Relaxed structures from a DFT study of Si at the Σ11 (113)[1-10] symmetric tilt grain boundary in fcc Cu

They can include metastable forms and reference structures, such as a clean host or a free molecule. Learned potentials proposed many of the starting structures, and made any amorphous part.

A bicrystal and its third vector (Cu175Si), relaxed in r2SCAN:
176
Lattice="5.0567 -8.3857 -0.0014 5.0567 8.3857 0.0014 0.0002 0.004 24.0242" pbc="T T T"
Cu 5.701 -6.267 -0.001
Cu 1.908 -2.076 -0.002
Cu 4.437 -2.074 -0.002
Cu 6.965 -2.072 0
Cu 3.172 2.119 0
Cu 5.701 2.12 0
Cu 8.229 2.12 0
Cu 4.436 6.312 0.001
Cu 3.174 -3.993 1.193
Cu 5.702 -3.992 1.196
Cu 1.908 0.2 1.195
Cu 4.437 0.2 1.194
Cu 6.964 0.201 1.196
Cu 9.492 0.2 1.194
Cu 3.171 4.394 1.197
Cu 5.699 4.393 1.194
Cu 4.437 -5.91 2.203
Cu 3.173 -1.718 2.202
Cu 5.701 -1.717 2.205
Cu 8.228 -1.717 2.205
Cu 1.908 2.475 2.205
Cu 4.436 2.475 2.204
Cu 6.965 2.476 2.207
Cu 5.7 6.668 2.204
Cu 4.437 -3.622 3.327
Cu 6.965 -3.622 3.33
Cu 0.644 0.571 3.327
Cu 3.173 0.571 3.327
Cu 5.701 0.573 3.329
Cu 8.229 0.573 3.329
Cu 4.436 4.764 3.327
Cu 6.965 4.764 3.326
Cu 5.701 -5.533 4.373
Cu 1.908 -1.341 4.372
Cu 4.436 -1.341 4.373
Cu 6.965 -1.341 4.378
Cu 3.172 2.852 4.374
Cu 5.7 2.853 4.378
Cu 8.23 2.854 4.378
Cu 4.437 7.045 4.376
Cu 3.172 -3.241 5.472
Cu 5.699 -3.242 5.472
Cu 1.908 0.951 5.471
Cu 4.436 0.953 5.473
Cu 6.965 0.952 5.475
Cu 9.495 0.953 5.473
Cu 3.174 5.143 5.473
Cu 5.701 5.144 5.473
Cu 6.965 -5.152 6.532
Cu 4.44 -5.149 6.537
Cu 0.645 -0.958 6.53
Cu 3.172 -0.958 6.529
Cu 5.699 -0.955 6.531
Cu 8.232 -0.955 6.531
Cu 4.434 3.236 6.538
Cu 6.965 3.238 6.533
Cu 5.701 -7.056 7.631
Cu 1.909 -2.857 7.63
Cu 4.438 -2.86 7.631
Cu 6.965 -2.85 7.611
Cu 3.173 1.33 7.632
Cu 5.702 1.334 7.631
Cu 8.229 1.334 7.631
Cu 4.436 5.525 7.631
Cu 3.172 -4.77 8.682
Cu 5.703 -4.773 8.689
Cu 1.909 -0.579 8.681
Cu 4.44 -0.588 8.68
Cu 6.966 -0.581 8.681
Cu 9.491 -0.588 8.682
Cu 3.171 3.612 8.69
Cu 5.703 3.615 8.683
Cu 4.423 -6.692 9.8
Cu 3.173 -2.489 9.808
Cu 5.704 -2.495 9.811
Cu 8.227 -2.495 9.811
Cu 1.909 1.717 9.808
Cu 4.452 1.693 9.801
Cu 6.966 1.71 9.806
Cu 5.701 5.897 9.809
Cu 4.445 -4.407 10.824
Si 6.966 -4.41 10.79
Cu 0.646 -0.211 10.813
Cu 3.172 -0.211 10.813
Cu 5.705 -0.215 10.818
Cu 8.226 -0.215 10.818
Cu 4.429 3.979 10.825
Cu 6.965 3.981 10.824
Cu 5.698 -6.315 12.007
Cu 6.966 -2.15 12.005
Cu 1.909 -2.13 12.015
Cu 4.424 -2.11 12.026
Cu 3.177 2.07 12.009
Cu 5.703 2.061 12.016
Cu 8.228 2.061 12.016
Cu 4.451 6.275 12.026
Cu 4.42 -4.397 13.224
Cu 6.966 -4.404 13.154
Cu 0.649 -0.198 13.209
Cu 3.17 -0.198 13.209
Cu 5.706 -0.213 13.21
Cu 8.226 -0.213 13.21
Cu 4.456 3.988 13.225
Cu 6.966 3.985 13.217
Cu 4.438 -6.675 14.217
Cu 3.172 -2.476 14.225
Cu 5.705 -2.484 14.225
Cu 8.227 -2.484 14.225
Cu 1.909 1.714 14.225
Cu 4.437 1.711 14.219
Cu 6.966 1.708 14.225
Cu 5.703 5.91 14.227
Cu 5.709 -4.768 15.332
Cu 1.909 -0.573 15.347
Cu 4.438 -0.574 15.345
Cu 6.966 -0.575 15.349
Cu 9.494 -0.574 15.346
Cu 3.166 3.617 15.334
Cu 3.172 -4.769 15.352
Cu 5.703 3.617 15.353
Cu 5.702 -7.046 16.393
Cu 1.909 -2.855 16.396
Cu 4.439 -2.856 16.394
Cu 6.966 -2.858 16.397
Cu 3.173 1.339 16.394
Cu 5.7 1.338 16.394
Cu 8.232 1.338 16.394
Cu 4.436 5.53 16.394
Cu 4.441 -5.144 17.489
Cu 6.966 -5.145 17.491
Cu 0.644 -0.953 17.492
Cu 3.173 -0.953 17.492
Cu 5.702 -0.954 17.491
Cu 8.23 -0.954 17.491
Cu 4.434 3.241 17.49
Cu 6.966 3.239 17.497
Cu 6.965 0.956 18.549
Cu 3.174 -3.237 18.551
Cu 5.702 -3.237 18.551
Cu 1.909 0.957 18.55
Cu 4.437 0.956 18.55
Cu 9.494 0.956 18.55
Cu 3.172 5.149 18.552
Cu 5.7 5.149 18.553
Cu 5.701 -5.528 19.648
Cu 1.909 -1.335 19.648
Cu 4.438 -1.335 19.648
Cu 6.965 -1.335 19.649
Cu 3.173 2.858 19.649
Cu 5.699 2.858 19.649
Cu 8.231 2.858 19.649
Cu 4.436 7.051 19.65
Cu 4.438 -3.615 20.696
Cu 6.965 -3.616 20.695
Cu 0.644 0.577 20.695
Cu 3.172 0.577 20.696
Cu 5.701 0.578 20.695
Cu 8.229 0.578 20.695
Cu 4.435 4.771 20.696
Cu 6.965 4.771 20.698
Cu 4.437 -5.903 21.818
Cu 3.173 -1.71 21.818
Cu 5.702 -1.709 21.819
Cu 8.228 -1.709 21.819
Cu 1.908 2.482 21.819
Cu 4.436 2.483 21.82
Cu 6.965 2.483 21.818
Cu 5.7 6.675 21.819
Cu 3.174 -3.986 22.827
Cu 5.702 -3.985 22.829
Cu 1.908 0.207 22.829
Cu 4.437 0.208 22.829
Cu 6.965 0.209 22.829
Cu 9.493 0.208 22.829
Cu 3.171 4.401 22.831
Cu 5.699 4.399 22.829

A bicrystal and its third vector (Cu65Si), relaxed in r2SCAN:
66
Lattice="3.7926 -4.1928 0.0004 3.7926 4.1928 -0.0001 0.001 -0.0013 24.0818" pbc="T T T"
Cu 1.9 -2.067 -0.001
Cu 4.428 -2.067 -0.001
Cu 3.165 2.126 -0.001
Cu 1.898 0.204 1.194
Cu 4.428 0.204 1.197
Cu 6.954 0.204 1.197
Cu 3.162 -1.716 2.21
Cu 5.691 -1.716 2.209
Cu 4.429 2.477 2.21
Cu 0.635 0.57 3.332
Cu 3.162 0.57 3.332
Cu 5.691 0.571 3.337
Cu 1.899 -1.341 4.39
Cu 4.427 -1.342 4.385
Cu 3.162 2.851 4.385
Cu 3.164 -3.244 5.482
Cu 1.898 0.948 5.483
Cu 4.425 0.949 5.482
Cu 3.167 -0.957 6.552
Cu 5.691 -0.961 6.551
Cu 4.422 3.236 6.552
Cu 4.426 -2.868 7.649
Cu 3.163 1.325 7.648
Cu 5.691 1.335 7.626
Cu 1.898 -0.585 8.707
Cu 4.426 -0.595 8.714
Cu 6.955 -0.595 8.714
Cu 3.15 -2.517 9.831
Cu 1.899 1.71 9.838
Cu 4.44 1.675 9.831
Cu 0.633 -0.221 10.849
Cu 3.162 -0.221 10.849
Si 5.69 -0.224 10.82
Cu 4.439 -2.106 12.05
Cu 5.694 2.039 12.033
Cu 3.156 2.086 12.05
Cu 5.697 -0.199 13.193
Cu 0.659 -0.201 13.25
Cu 3.15 -0.201 13.251
Cu 3.169 -2.476 14.256
Cu 1.904 1.719 14.267
Cu 4.431 1.716 14.256
Cu 1.904 -0.572 15.395
Cu 4.437 -0.568 15.369
Cu 6.956 -0.568 15.369
Cu 4.43 -2.851 16.435
Cu 3.17 1.342 16.435
Cu 5.697 1.339 16.433
Cu 3.172 -0.95 17.531
Cu 5.697 -0.951 17.529
Cu 4.429 3.243 17.531
Cu 3.169 -3.235 18.595
Cu 1.904 0.958 18.596
Cu 4.432 0.957 18.595
Cu 1.904 -1.333 19.693
Cu 4.433 -1.332 19.696
Cu 3.168 2.861 19.696
Cu 0.64 0.58 20.747
Cu 3.168 0.58 20.747
Cu 5.697 0.579 20.745
Cu 3.167 -1.711 21.872
Cu 5.696 -1.711 21.874
Cu 4.433 2.482 21.872
Cu 1.905 0.206 22.883
Cu 4.433 0.207 22.884
Cu 6.961 0.206 22.884

A bicrystal and its third vector (Cu43Si), relaxed in r2SCAN:
44
Lattice="5.0567 0 0.0013 -1.2642 4.1928 0.0042 0.0062 0.0261 24.0706" pbc="T T T"
Cu 1.902 0.198 1.194
Cu 4.432 0.198 1.192
Cu -0.625 2.473 2.203
Cu 1.903 2.474 2.205
Cu 0.638 0.571 3.326
Cu 3.168 0.572 3.327
Cu 0.637 2.855 4.377
Cu 3.168 2.856 4.38
Cu 1.9 0.956 5.468
Cu 4.432 0.958 5.473
Cu -0.624 3.248 6.546
Cu 1.9 3.244 6.536
Cu 0.638 1.339 7.638
Cu 3.164 1.344 7.613
Cu 0.641 3.616 8.71
Cu 3.162 3.609 8.701
Cu 1.901 1.71 9.835
Cu 4.424 1.679 9.821
Cu -0.63 3.989 10.849
Si 1.9 3.982 10.812
Cu 3.17 2.086 12.028
Cu 0.641 2.139 12.063
Cu 1.92 4.033 13.185
Cu -0.617 4.041 13.265
Cu 1.916 1.759 14.266
Cu 4.435 1.763 14.259
Cu 0.659 3.668 15.374
Cu 3.169 3.672 15.378
Cu 0.648 1.386 16.433
Cu 3.178 1.39 16.438
Cu -0.614 3.289 17.521
Cu 1.914 3.288 17.531
Cu 1.914 1.001 18.59
Cu 4.443 1.002 18.592
Cu 0.649 2.902 19.685
Cu 3.18 2.902 19.687
Cu 0.651 0.62 20.737
Cu 3.18 0.62 20.738
Cu -0.611 2.523 21.859
Cu 1.915 2.524 21.859
Cu 1.914 0.249 22.873
Cu 4.445 0.248 22.871
Cu 0.645 2.143 24.067
Cu 3.175 2.142 24.067
